Relaxed structures from a DFT study of SiF4 adsorbed on Si(111), with one CH3 on each top Si atom

They can include metastable forms and reference structures, such as a clean host or a free molecule. Learned potentials proposed many of the starting structures, and made any amorphous part.

A slab (C9F4H36Si55), relaxed in r2SCAN+rVV10 with the first 27 atoms held:
104
Lattice="11.531 0 0 -5.7655 9.9862 0 0 0 28" pbc="T T F"
H 1.919 1.111 5
H 5.762 1.111 5
H 9.606 1.111 5
H -0.003 4.44 5
H 3.841 4.44 5
H 7.684 4.44 5
H -1.925 7.769 5
H 1.919 7.769 5
H 5.762 7.769 5
Si 1.922 1.11 6.495
Si 5.766 1.11 6.495
Si 9.609 1.11 6.495
Si 0 4.438 6.495
Si 3.844 4.438 6.495
Si 7.687 4.438 6.495
Si -1.922 7.767 6.495
Si 1.922 7.767 6.495
Si 5.766 7.767 6.495
Si 0 0 7.28
Si 3.844 0 7.28
Si 7.687 0 7.28
Si -1.922 3.329 7.28
Si 1.922 3.329 7.28
Si 5.766 3.329 7.28
Si -3.844 6.657 7.28
Si 0 6.657 7.28
Si 3.844 6.657 7.28
Si 0 0.001 9.629
Si 7.688 0.001 9.629
Si -1.921 3.329 9.629
Si 1.922 3.329 9.628
Si 5.767 3.329 9.628
Si -3.841 6.659 9.628
Si 0 6.659 9.628
Si 3.845 6.659 9.628
Si -1.922 9.985 9.628
Si 0.001 2.22 10.415
Si 3.845 2.218 10.409
Si 7.689 2.219 10.415
Si -1.92 5.548 10.416
Si 1.922 5.549 10.41
Si 5.769 5.549 10.409
Si -3.843 8.877 10.415
Si 0.001 8.878 10.416
Si 3.845 8.877 10.415
Si 0.002 2.219 12.765
Si 3.844 2.215 12.757
Si 7.689 2.219 12.765
Si -1.919 5.547 12.766
Si 5.772 5.549 12.757
Si 1.92 5.551 12.758
Si -3.843 8.876 12.766
Si 0.001 8.877 12.766
Si 3.845 8.876 12.765
Si 3.847 4.438 13.528
Si 1.924 1.109 13.556
Si 5.767 1.111 13.556
Si 9.611 1.109 13.555
Si 0.004 4.438 13.556
Si 7.69 4.438 13.556
Si -1.92 7.767 13.556
Si 1.924 7.767 13.556
Si 5.766 7.765 13.556
C 3.853 4.441 15.433
C 1.928 1.112 15.461
C 5.765 1.12 15.463
C 9.613 1.111 15.461
C 0.017 4.441 15.463
C 7.692 4.441 15.462
C -1.917 7.769 15.462
C 1.926 7.768 15.461
C 5.766 7.759 15.463
H 10.02 2.046 15.85
H 6.176 2.055 15.85
H 4.465 3.621 15.815
H 2.839 4.323 15.82
H 0.428 5.376 15.849
H 4.26 5.38 15.813
H 8.101 5.376 15.85
H 2.333 8.704 15.849
H 2.534 0.293 15.851
H 6.367 0.3 15.858
H 10.22 0.293 15.852
H 0.916 0.997 15.854
H 4.751 1.012 15.854
H 8.601 0.996 15.853
H 2.336 2.045 15.854
H 0.624 3.621 15.851
H 8.301 3.623 15.852
H -0.993 4.328 15.861
H 6.683 4.327 15.86
H 6.37 6.937 15.852
H -1.309 6.951 15.852
H 2.533 6.951 15.856
H 4.753 7.646 15.854
H -2.929 7.652 15.854
H 0.915 7.653 15.854
H -1.512 8.705 15.85
H 6.175 8.692 15.856
F 3.092 3.175 18.334
F 3.12 5.734 18.327
F 5.319 4.431 18.376
Si 3.833 4.448 18.851
F 3.798 4.452 20.411

A slab (C9F4H36Si55), relaxed in r2SCAN+rVV10 with the first 27 atoms held:
104
Lattice="11.531 0 0 -5.7655 9.9862 0 0 0 28" pbc="T T F"
H 1.919 1.111 5
H 5.762 1.111 5
H 9.606 1.111 5
H -0.003 4.44 5
H 3.841 4.44 5
H 7.684 4.44 5
H -1.925 7.769 5
H 1.919 7.769 5
H 5.762 7.769 5
Si 1.922 1.11 6.495
Si 5.766 1.11 6.495
Si 9.609 1.11 6.495
Si 0 4.438 6.495
Si 3.844 4.438 6.495
Si 7.687 4.438 6.495
Si -1.922 7.767 6.495
Si 1.922 7.767 6.495
Si 5.766 7.767 6.495
Si 0 0 7.28
Si 3.844 0 7.28
Si 7.687 0 7.28
Si -1.922 3.329 7.28
Si 1.922 3.329 7.28
Si 5.766 3.329 7.28
Si -3.844 6.657 7.28
Si 0 6.657 7.28
Si 3.844 6.657 7.28
Si -0.001 0.001 9.629
Si 7.687 0.001 9.629
Si -1.922 3.33 9.629
Si 1.92 3.329 9.628
Si 5.765 3.329 9.628
Si -3.843 6.659 9.628
Si -0.002 6.66 9.628
Si 3.843 6.659 9.628
Si -1.923 9.985 9.628
Si 0 2.22 10.415
Si 3.843 2.218 10.41
Si 7.687 2.22 10.415
Si -1.921 5.548 10.416
Si 1.92 5.55 10.409
Si 5.767 5.549 10.41
Si -3.845 8.877 10.416
Si 0 8.878 10.416
Si 3.844 8.877 10.415
Si 0 2.219 12.765
Si 3.842 2.214 12.758
Si 7.687 2.219 12.766
Si -1.922 5.547 12.767
Si 5.769 5.549 12.758
Si 1.917 5.551 12.757
Si -3.845 8.875 12.767
Si -0.001 8.878 12.767
Si 3.843 8.876 12.765
Si 3.843 4.438 13.527
Si 1.921 1.109 13.557
Si 5.765 1.111 13.557
Si 9.609 1.109 13.556
Si 0.002 4.438 13.558
Si 7.688 4.438 13.557
Si -1.922 7.767 13.557
Si 1.921 7.768 13.556
Si 5.764 7.765 13.558
C 3.843 4.441 15.431
C 1.925 1.11 15.462
C 5.762 1.121 15.464
C 9.612 1.111 15.462
C 0.015 4.442 15.465
C 7.689 4.442 15.463
C -1.92 7.768 15.463
C 1.92 7.77 15.462
C 5.759 7.759 15.465
H 6.174 2.056 15.849
H 4.467 3.633 15.815
H 2.83 4.306 15.814
H 4.232 5.388 15.811
H 2.532 0.291 15.853
H 6.364 0.301 15.86
H 10.22 0.293 15.852
H 0.913 0.994 15.854
H 4.749 1.014 15.856
H 8.6 0.995 15.854
H 2.332 2.043 15.855
H 10.018 2.047 15.85
H 0.614 3.616 15.852
H 8.297 3.624 15.854
H -0.997 4.337 15.863
H 6.679 4.329 15.86
H 0.434 5.372 15.852
H 8.097 5.377 15.851
H 6.355 6.932 15.857
H -1.31 6.952 15.854
H 2.524 6.952 15.858
H -2.932 7.649 15.855
H 0.908 7.657 15.853
H 4.744 7.654 15.852
H -1.517 8.705 15.852
H 2.327 8.705 15.85
H 6.174 8.688 15.859
F 3.364 3.023 18.312
F 5.288 4.71 18.306
F 2.866 5.532 18.342
Si 3.845 4.417 18.825
F 3.863 4.401 20.385

A slab (C9F4H36Si55), relaxed in r2SCAN+rVV10 with the first 27 atoms held:
104
Lattice="11.531 0 0 -5.7655 9.9862 0 0 0 28" pbc="T T F"
H 1.919 1.111 5
H 5.762 1.111 5
H 9.606 1.111 5
H -0.003 4.44 5
H 3.841 4.44 5
H 7.684 4.44 5
H -1.925 7.769 5
H 1.919 7.769 5
H 5.762 7.769 5
Si 1.922 1.11 6.495
Si 5.766 1.11 6.495
Si 9.609 1.11 6.495
Si 0 4.438 6.495
Si 3.844 4.438 6.495
Si 7.687 4.438 6.495
Si -1.922 7.767 6.495
Si 1.922 7.767 6.495
Si 5.766 7.767 6.495
Si 0 0 7.28
Si 3.844 0 7.28
Si 7.687 0 7.28
Si -1.922 3.329 7.28
Si 1.922 3.329 7.28
Si 5.766 3.329 7.28
Si -3.844 6.657 7.28
Si 0 6.657 7.28
Si 3.844 6.657 7.28
Si 0 0 9.629
Si 3.843 0 9.628
Si 7.687 0 9.628
Si -1.921 3.33 9.628
Si 1.92 3.33 9.628
Si 5.765 3.329 9.628
Si -3.844 6.658 9.629
Si -0.002 6.656 9.628
Si 3.843 6.657 9.629
Si 0.001 2.219 10.415
Si 3.842 2.22 10.41
Si 7.689 2.22 10.41
Si -1.923 5.548 10.417
Si 1.921 5.549 10.415
Si 5.766 5.548 10.415
Si -3.844 8.877 10.415
Si 0 8.875 10.411
Si 3.844 8.876 10.414
Si 0 2.219 12.765
Si 3.84 2.221 12.758
Si 7.69 2.219 12.758
Si -1.925 5.546 12.768
Si 1.92 5.548 12.765
Si 5.765 5.547 12.765
Si -3.844 8.876 12.765
Si -0.002 8.871 12.759
Si 3.844 8.876 12.764
Si 5.765 1.108 13.531
Si 1.923 1.109 13.556
Si 9.611 1.108 13.554
Si 0 4.437 13.556
Si 3.843 4.438 13.555
Si 7.685 4.434 13.559
Si -1.922 7.766 13.557
Si 1.922 7.768 13.556
Si 5.766 7.766 13.556
C 5.767 1.116 15.437
C 1.933 1.113 15.462
C 9.613 1.109 15.459
C 0 4.438 15.462
C 3.842 4.439 15.46
C 7.681 4.426 15.466
C -1.918 7.768 15.463
C 1.919 7.775 15.463
C 5.769 7.767 15.461
H 6.38 0.301 15.826
H 10.223 0.293 15.849
H 4.754 0.998 15.825
H 2.342 2.049 15.849
H 6.172 2.059 15.808
H 4.251 5.373 15.85
H 2.329 8.71 15.85
H 2.54 0.294 15.852
H 0.922 1 15.858
H 8.603 0.99 15.855
H 10.016 2.045 15.85
H 0.608 3.62 15.853
H 4.444 3.62 15.855
H 8.281 3.6 15.855
H -1.012 4.322 15.852
H 2.829 4.329 15.85
H 6.667 4.318 15.855
H 0.405 5.374 15.852
H 8.094 5.356 15.861
H -1.312 6.948 15.853
H 6.375 6.947 15.851
H 2.523 6.956 15.857
H -2.93 7.653 15.855
H 0.906 7.665 15.853
H 4.757 7.652 15.854
H -1.511 8.701 15.857
H 6.177 8.701 15.851
F 7.397 1.352 18.282
F 5.23 2.708 18.286
F 5.143 0.158 18.472
Si 5.946 1.441 18.851
F 6.018 1.552 20.405

A slab (C9F4H36Si55), relaxed in r2SCAN+rVV10 with the first 27 atoms held:
104
Lattice="11.531 0 0 -5.7655 9.9862 0 0 0 28" pbc="T T F"
H 1.919 1.111 5
H 5.762 1.111 5
H 9.606 1.111 5
H -0.003 4.44 5
H 3.841 4.44 5
H 7.684 4.44 5
H -1.925 7.769 5
H 1.919 7.769 5
H 5.762 7.769 5
Si 1.922 1.11 6.495
Si 5.766 1.11 6.495
Si 9.609 1.11 6.495
Si 0 4.438 6.495
Si 3.844 4.438 6.495
Si 7.687 4.438 6.495
Si -1.922 7.767 6.495
Si 1.922 7.767 6.495
Si 5.766 7.767 6.495
Si 0 0 7.28
Si 3.844 0 7.28
Si 7.687 0 7.28
Si -1.922 3.329 7.28
Si 1.922 3.329 7.28
Si 5.766 3.329 7.28
Si -3.844 6.657 7.28
Si 0 6.657 7.28
Si 3.844 6.657 7.28
Si -0.001 0 9.629
Si 7.687 0 9.629
Si -1.923 3.329 9.629
Si 1.921 3.329 9.629
Si 5.765 3.328 9.628
Si -3.843 6.657 9.628
Si -0.001 6.659 9.629
Si 3.844 6.658 9.628
Si -1.922 9.984 9.628
Si 0 2.219 10.414
Si 3.844 2.217 10.411
Si 7.687 2.219 10.415
Si -1.921 5.548 10.415
Si 1.921 5.548 10.412
Si 5.767 5.548 10.411
Si -3.844 8.876 10.415
Si 0.001 8.877 10.417
Si 3.844 8.876 10.415
Si -0.001 2.217 12.764
Si 3.842 2.214 12.759
Si 7.687 2.218 12.766
Si -1.92 5.547 12.765
Si 1.918 5.549 12.761
Si 5.769 5.547 12.759
Si -3.844 8.874 12.765
Si 0 8.877 12.768
Si 3.843 8.875 12.766
Si 3.844 4.437 13.535
Si 1.921 1.107 13.554
Si 5.765 1.111 13.56
Si 9.609 1.108 13.556
Si 0.002 4.436 13.557
Si 7.69 4.437 13.555
Si -1.921 7.766 13.557
Si 1.922 7.766 13.558
Si 5.765 7.764 13.556
C 3.855 4.428 15.441
C 1.921 1.108 15.459
C 5.762 1.12 15.468
C 9.61 1.109 15.462
C 0.01 4.438 15.463
C 7.693 4.441 15.46
C -1.92 7.769 15.463
C 1.924 7.764 15.464
C 5.766 7.758 15.463
H 0.909 0.985 15.849
H 4.471 3.603 15.803
H 2.844 4.302 15.835
H 4.262 5.361 15.834
H 8.102 5.375 15.848
H 6.373 6.937 15.85
H 2.532 0.294 15.852
H 6.359 0.296 15.862
H 10.214 0.288 15.853
H 4.748 1.018 15.858
H 8.597 0.996 15.853
H 2.319 2.044 15.851
H 10.019 2.042 15.852
H 6.18 2.051 15.855
H 0.616 3.617 15.852
H 8.299 3.622 15.851
H -1.001 4.325 15.859
H 6.684 4.326 15.856
H 0.421 5.371 15.851
H 2.529 6.945 15.857
H -1.313 6.951 15.854
H 4.753 7.64 15.854
H -2.932 7.653 15.855
H 0.912 7.65 15.855
H -1.514 8.705 15.851
H 2.332 8.698 15.854
H 6.172 8.691 15.857
F 3.322 2.71 18.245
F 5.596 3.874 18.258
F 3.458 5.244 18.56
Si 4.154 3.88 18.857
F 4.247 3.683 20.401
